Relaxed structures from a DFT study of gaseous SiMe4; name: tetramethylsilane

They can include metastable forms and fragments. An ion may have rearranged or come apart. Learned potentials proposed many of the starting structures.

The cation of SiMe4 (4 C, 12 H and 1 Si atoms, charge +1, doublet), relaxed in ωB97X-D3(BJ):
17
pbc="F F F"
Si 0.156 -0.257 -0.017
C -0.899 -1.305 1.063
H -1.918 -1.428 0.666
H -0.946 -0.932 2.097
H -0.432 -2.308 1.093
C -1.01 1.667 0.107
H -0.947 1.822 1.19
H -0.371 2.281 -0.538
H -1.958 1.303 -0.306
C 1.756 0.33 0.67
H 1.667 0.678 1.71
H 2.217 1.115 0.054
H 2.443 -0.538 0.67
C 0.061 -0.538 -1.83
H -0.973 -0.675 -2.182
H 0.608 -1.477 -2.039
H 0.547 0.262 -2.407
